Relaxed point defects in Ba4Ti3O10 (Fmm2)

Each is one defect in a periodic cell, named by the atoms that it adds and removes. Nearby atoms may have rearranged, and its site needn't be the most stable one. Unless it was free, the lattice is the bulk crystal's, which may come from another functional.

One interstitial O atom (Ba20O51Ti15, charge -2), loosely relaxed in r2SCAN:
86
Lattice="8.5529 0 2.8616 -2.851 0 8.5847 -2.851 -14.5815 0" pbc="T T T"
O -1.469 -10.707 1.547
O 1.456 -10.634 1.518
O 1.398 -3.981 1.532
O 1.404 -0.021 1.535
O 4.312 -0.022 1.53
Ti -2.847 -10.616 2.819
Ti 2.827 -10.607 2.824
Ti -0.009 -4.03 2.815
Ti 5.705 -4.009 2.813
Ti 0 -0.025 2.802
Ti 5.706 -0.019 2.793
Ba 0.002 -12.639 2.877
O 2.875 -12.645 2.929
Ba 5.697 -12.635 2.875
Ba -0.002 -8.733 2.891
Ba 5.674 -8.725 2.875
O -0.003 -5.954 2.932
Ba 2.848 -5.889 2.919
O 5.674 -5.95 2.923
Ba 2.852 -1.986 2.882
O -2.866 -12.637 2.967
O 2.838 -8.668 2.963
O 0 -1.986 2.953
O 5.727 -1.983 2.965
O 1.456 -10.721 4.333
O -1.391 -10.631 4.376
O 4.308 -10.623 4.389
O -1.451 -3.986 4.372
O 1.471 -3.975 4.365
O 4.263 -3.997 4.387
O 7.136 -3.973 4.409
O -1.448 -0.021 4.4
O 1.448 -0.012 4.391
O 4.252 -0.02 4.389
O 7.164 -0.016 4.393
O 0.217 -8.763 5.615
Ba -2.855 -12.615 5.739
Ba 2.853 -12.637 5.738
Ti 0.015 -10.59 5.671
Ba 5.703 -5.902 5.721
Ti 2.847 -4.005 5.688
Ba -0.006 -2.005 5.735
Ba 5.698 -1.977 5.734
Ti 2.843 -0.009 5.658
O 0.004 -12.646 5.81
Ba -2.835 -8.663 5.754
Ba 2.882 -8.728 5.75
O 5.726 -8.67 5.768
Ba -0.015 -5.955 5.76
O 2.88 -5.949 5.815
O 2.833 -1.982 5.79
O -4.261 -10.64 7.241
O -1.439 -10.577 7.23
O 1.451 -10.632 7.241
O 4.232 -10.644 7.234
O -1.422 -7.313 7.188
O -1.401 -4.042 7.239
O 1.414 -3.986 7.243
O 4.265 -3.894 7.202
O -1.395 -0.016 7.256
O 1.403 -0.02 7.253
O 4.304 -0.018 7.253
Ti -2.87 -10.594 8.542
Ti 2.843 -10.598 8.543
O 5.511 -5.863 8.453
Ti -0.004 -4.025 8.547
Ti 5.679 -4.032 8.511
Ti -0.003 -0.016 8.518
Ti 5.696 -0.024 8.523
Ba 0.001 -12.609 8.595
Ba -0.014 -8.667 8.6
Ba -2.839 -5.959 8.585
Ba 2.838 -5.888 8.605
Ba -2.845 -2.007 8.595
Ba 2.846 -1.976 8.595
O -2.842 -12.639 8.672
O 2.847 -12.624 8.674
O 2.853 -8.664 8.659
O -0.004 -1.983 8.672
O 5.701 -1.972 8.674
O -3.037 -8.778 8.825
O 0.157 -5.84 8.854
O 1.428 -10.644 10.133
O 4.257 -3.992 10.103
O 1.479 -3.912 10.139
O 4.26 -0.027 10.112

One interstitial O atom (Ba20O51Ti15), loosely relaxed in r2SCAN:
86
Lattice="8.5529 0 2.8616 -2.851 0 8.5847 -2.851 -14.5815 0" pbc="T T T"
O -1.475 -10.561 1.548
O 1.429 -10.618 1.528
O 1.403 -0.007 1.549
O 4.307 -0.004 1.539
O 1.427 -4.002 1.553
Ba 5.716 -8.724 2.647
Ti -2.861 -10.744 2.81
Ti 2.833 -10.577 2.8
Ti 0.033 -4.026 2.833
Ti 5.707 -4.007 2.802
Ti 0.007 -0.073 2.804
Ti 5.704 -0.01 2.791
O -2.836 -12.596 2.946
Ba 0.015 -12.628 2.882
Ba 5.697 -12.623 2.856
Ba -0.046 -8.688 2.866
O 2.812 -8.665 2.897
Ba 2.898 -5.916 2.92
O 5.719 -5.899 2.881
Ba 2.87 -1.978 2.881
O 2.851 -12.612 2.957
O 0.024 -5.935 2.971
O 0.013 -1.98 2.956
O 5.708 -1.975 2.959
O -1.409 -10.621 4.403
O 1.397 -10.597 4.378
O 4.312 -10.599 4.403
O -1.417 -3.962 4.441
O 1.452 -3.98 4.387
O 4.252 -3.978 4.393
O 7.183 -3.976 4.4
O -1.442 -0.004 4.396
O 1.45 -0.008 4.397
O 4.247 -0.015 4.403
O 7.17 -0.007 4.408
O 5.394 -8.002 4.947
Ba 2.832 -12.636 5.722
Ti 0.003 -10.579 5.659
Ba 2.879 -8.682 5.722
Ti 2.836 -3.996 5.68
Ba 5.7 -1.973 5.743
Ti 2.845 -0.002 5.661
Ba -2.845 -12.627 5.759
O 0.003 -12.621 5.809
O -0.007 -8.654 5.811
Ba 0.001 -5.893 5.761
O 2.825 -5.913 5.825
Ba 5.723 -5.727 5.81
Ba 0.002 -1.975 5.758
O 2.843 -1.989 5.821
Ba -2.838 -8.712 5.871
O -2.85 -5.926 5.851
O 5.737 -8.69 6.185
O 4.25 -10.674 7.24
O -4.233 -10.629 7.239
O 1.446 -10.634 7.221
O -1.439 -10.615 7.273
O -1.398 -3.995 7.284
O 1.398 -3.986 7.262
O 4.301 -3.961 7.285
O -1.392 -0.001 7.268
O 1.397 -0.001 7.271
O 4.311 -0.017 7.259
Ti 2.849 -10.618 8.475
O 2.859 -8.667 8.55
Ti -0.003 -0.023 8.533
Ti 5.702 -0.008 8.519
Ba -0.001 -12.623 8.599
Ti -2.842 -10.611 8.552
Ba 0.003 -8.716 8.598
Ba -2.863 -5.889 8.642
Ba 2.866 -5.88 8.589
Ti 0.007 -4.021 8.558
Ti 5.706 -3.989 8.578
Ba -2.845 -1.981 8.607
Ba 2.85 -1.967 8.603
O -2.864 -12.598 8.694
O 2.842 -12.62 8.674
O -2.837 -8.654 8.667
O 0.011 -5.949 8.685
O -0.005 -1.977 8.684
O 5.716 -1.977 8.692
O 1.378 -10.618 10.086
O 1.455 -3.975 10.104
O 4.272 -3.96 10.118
O 4.258 -0.007 10.124

One interstitial O atom (Ba20O51Ti15, charge +2), loosely relaxed in r2SCAN:
86
Lattice="8.5529 0 2.8616 -2.851 0 8.5847 -2.851 -14.5815 0" pbc="T T T"
O -1.429 -14.58 1.479
O 1.373 -10.513 1.46
O -1.474 -10.444 1.543
O 1.376 -4.011 1.528
O 4.266 -0.097 1.548
Ti -2.899 -10.583 2.816
Ti 2.816 -10.534 2.823
Ti -0.031 -4.038 2.811
Ti 5.653 -4.025 2.805
Ti -0.033 -0.03 2.811
Ti 5.649 -0.023 2.796
O -2.848 -12.552 2.915
Ba -0.031 -12.589 2.905
O 2.758 -12.599 2.908
Ba 5.5 -12.617 2.872
Ba 5.64 -8.66 2.891
Ba -0.033 -8.643 2.941
O 2.803 -8.631 2.933
Ba 2.809 -5.888 2.885
O 5.664 -5.932 2.948
Ba 2.813 -2.018 2.922
O -0.008 -1.945 2.933
O -0.036 -5.935 2.952
O 5.667 -1.981 2.953
O -4.28 -14.567 4.392
O -1.412 -14.556 4.378
O 1.379 -14.575 4.406
O 4.29 -14.574 4.406
O -1.416 -10.572 4.399
O 1.375 -10.579 4.363
O 4.248 -10.576 4.362
O -1.466 -3.983 4.378
O 1.427 -4.002 4.392
O 4.222 -3.989 4.389
O 7.13 -3.984 4.39
Ti -0.035 -14.573 5.66
Ba 2.828 -12.594 5.737
Ti -0.011 -10.55 5.667
Ba 2.829 -8.684 5.745
Ba -2.847 -8.631 5.684
Ba -0.028 -5.894 5.738
Ba 5.677 -5.875 5.73
Ti 2.822 -4.047 5.684
Ba -0.013 -2.011 5.699
Ba 5.674 -1.986 5.733
Ba -2.858 -12.592 5.754
O -0.03 -12.581 5.834
O -0.003 -8.627 5.799
O 5.661 -8.62 5.794
O -2.867 -5.929 5.785
O 2.833 -5.947 5.796
O 2.815 -1.955 5.82
O 1.468 -10.566 7.241
O 4.265 -10.571 7.23
O -4.266 -10.44 7.205
O -1.409 -4.012 7.236
O 1.393 -4.025 7.245
O 4.284 -3.99 7.237
O 1.388 -0.072 7.245
O 1.478 -14.568 7.266
O -1.462 -10.51 7.27
O -1.407 -0.021 7.278
Ti 2.896 -10.561 8.541
Ti -0.017 -4.102 8.523
Ti 5.688 -4.028 8.517
Ti 5.711 -0.033 8.515
Ba 0.167 -12.573 8.587
Ti -2.761 -10.244 8.561
Ba 0.082 -8.649 8.589
Ba 2.865 -5.889 8.607
Ba -2.884 -5.831 8.598
Ba -2.932 -2.023 8.598
Ba 2.864 -1.998 8.595
Ti -0.125 -0.276 8.571
O -2.348 -12.958 8.677
O 2.902 -12.563 8.695
O -3.4 -12.138 8.711
O 2.857 -8.617 8.665
O -2.878 -8.435 8.656
O -0.009 -5.979 8.668
O -0.021 -2.084 8.669
O 5.704 -1.967 8.669
O 1.354 -10.56 10.12
O 1.42 -4.01 10.107
O 4.222 -3.993 10.104
O 4.221 -0.008 10.127

One interstitial O atom (Ba20O51Ti15, charge -1, atomic moments summing to 0.9 μB), loosely relaxed in r2SCAN:
86
Lattice="8.5529 0 2.8616 -2.851 0 8.5847 -2.851 -14.5815 0" pbc="T T T"
O -1.472 -10.691 1.533
O 1.452 -10.629 1.51
O 1.405 -3.988 1.537
O 1.403 -0.021 1.539
O 4.314 -0.024 1.529
Ti -2.856 -10.62 2.793
Ti 2.826 -10.596 2.797
Ti 0.005 -4.004 2.82
Ti 5.701 -4.002 2.825
Ti 0.003 -0.02 2.799
Ti 5.707 -0.018 2.791
Ba 0.002 -12.637 2.868
O 2.871 -12.641 2.924
Ba 5.695 -12.631 2.867
Ba -0.015 -8.73 2.892
O 2.833 -8.663 2.931
Ba 5.682 -8.721 2.868
O 0.011 -5.945 2.947
Ba 2.868 -5.884 2.903
Ba 2.86 -1.986 2.878
O -2.863 -12.639 2.961
O 5.688 -5.95 2.953
O 0.009 -1.993 2.963
O 5.719 -1.987 2.969
O 1.431 -10.694 4.34
O -1.4 -10.63 4.37
O 4.304 -10.622 4.367
O -1.42 -3.994 4.405
O 1.494 -3.97 4.378
O 4.277 -3.993 4.403
O 7.146 -3.971 4.428
O -1.45 -0.027 4.409
O 1.456 -0.021 4.399
O 4.254 -0.02 4.394
O 7.166 -0.021 4.398
Ba -2.856 -12.62 5.737
Ba 2.852 -12.634 5.724
Ti 0.012 -10.591 5.652
Ba -2.904 -8.737 5.689
O 0.181 -8.744 5.679
Ba 2.866 -8.729 5.723
O -2.945 -5.947 5.708
Ba 0.06 -5.908 5.715
Ti 2.866 -4 5.681
Ba 0.013 -1.992 5.748
Ba 5.707 -1.982 5.744
Ti 2.85 -0.006 5.66
O 0.002 -12.646 5.813
O 5.707 -8.676 5.768
O 2.887 -5.948 5.812
Ba 5.711 -5.89 5.763
O 2.863 -1.999 5.819
O -1.561 -7.191 7.048
O 4.206 -10.653 7.22
O -4.277 -10.627 7.235
O -1.461 -10.576 7.229
O 1.427 -10.641 7.239
O -1.388 -4.042 7.254
O 1.425 -3.996 7.253
O 4.321 -3.973 7.253
O -1.396 -0.023 7.256
O 1.404 -0.023 7.256
O 4.312 -0.029 7.263
Ti -2.881 -10.591 8.529
Ti 2.807 -10.595 8.523
Ba -0.066 -8.655 8.54
Ti 0.01 -4.039 8.544
Ti 5.724 -3.989 8.543
Ti 0 -0.021 8.518
Ti 5.699 -0.001 8.527
Ba -0.016 -12.62 8.589
O 2.819 -8.668 8.634
Ba 2.869 -5.883 8.617
Ba -2.839 -1.999 8.604
Ba 2.855 -1.992 8.601
O -2.849 -12.636 8.666
O 2.837 -12.639 8.674
Ba -2.889 -5.907 8.659
O 0.002 -1.992 8.674
O 5.715 -2.023 8.686
O -2.985 -8.753 8.815
O 0.142 -5.888 8.82
O 1.397 -10.617 10.092
O 4.265 -3.997 10.137
O 1.476 -3.94 10.14
O 4.262 -0.037 10.114

One interstitial O atom (Ba20O51Ti15, charge +1, atomic moments summing to 0.9 μB), loosely relaxed in r2SCAN:
86
Lattice="8.5529 0 2.8616 -2.851 0 8.5847 -2.851 -14.5815 0" pbc="T T T"
O 1.437 -10.612 1.528
O 1.429 -4.001 1.549
O 1.405 -0.006 1.549
O 4.311 -0.001 1.539
O -1.476 -10.563 1.553
Ba 5.725 -8.731 2.653
Ti -2.864 -10.773 2.814
Ti 2.842 -10.582 2.802
Ti 0.039 -4.03 2.832
Ti 5.705 -4.008 2.801
Ti 0.006 -0.086 2.804
Ti 5.704 -0.01 2.795
Ba 0.017 -12.629 2.884
Ba 5.699 -12.632 2.859
Ba -0.012 -8.694 2.87
O 2.823 -8.669 2.908
Ba 2.898 -5.912 2.914
O 5.723 -5.899 2.896
Ba 2.872 -1.985 2.883
O -2.844 -12.603 2.95
O 2.853 -12.61 2.958
O 0.021 -5.932 2.963
O 0.017 -1.975 2.959
O 5.708 -1.968 2.954
O -1.424 -10.6 4.394
O 1.393 -10.598 4.377
O 4.318 -10.591 4.408
O -1.421 -3.961 4.439
O 1.45 -3.984 4.386
O 4.254 -3.975 4.389
O 7.189 -3.972 4.398
O -1.445 -0.005 4.399
O 1.45 -0.006 4.396
O 4.249 -0.012 4.4
O 7.169 -0.007 4.409
O 5.356 -7.989 4.979
Ba 2.83 -12.639 5.727
Ti -0.001 -10.579 5.662
Ba 2.841 -8.697 5.729
Ti 2.832 -4 5.679
Ba 5.699 -1.976 5.746
Ti 2.836 -0.01 5.663
Ba -2.849 -12.633 5.762
O -0.006 -12.614 5.797
O -0.009 -8.659 5.807
O -2.853 -5.923 5.843
Ba -0.008 -5.893 5.76
O 2.832 -5.914 5.817
Ba 5.73 -5.692 5.811
Ba 0 -1.979 5.76
O 2.844 -1.981 5.816
Ba -2.846 -8.706 5.88
O 5.76 -8.682 6.151
O 4.255 -10.651 7.236
O -4.234 -10.632 7.24
O 1.443 -10.626 7.222
O -1.441 -10.615 7.269
O -1.398 -3.994 7.281
O 1.403 -3.989 7.252
O 4.299 -3.964 7.285
O -1.391 0.001 7.269
O 1.399 0 7.267
O 4.309 -0.011 7.258
Ti 2.848 -10.62 8.479
Ti -0.003 -0.028 8.533
Ti 5.697 -0.015 8.523
Ba 0 -12.623 8.597
Ti -2.841 -10.618 8.552
Ba 0.002 -8.71 8.599
O 2.857 -8.671 8.571
Ba -2.856 -5.892 8.634
Ba 2.867 -5.887 8.592
Ti 0.006 -4.027 8.554
Ti 5.701 -3.993 8.579
Ba -2.844 -1.981 8.608
Ba 2.851 -1.974 8.601
O -2.861 -12.597 8.695
O 2.848 -12.614 8.668
O -2.843 -8.658 8.669
O 0.015 -5.946 8.679
O 0.001 -1.977 8.683
O 5.713 -1.97 8.692
O 1.386 -10.617 10.088
O 1.46 -3.982 10.102
O 4.274 -3.962 10.119
O 4.259 -0.003 10.12
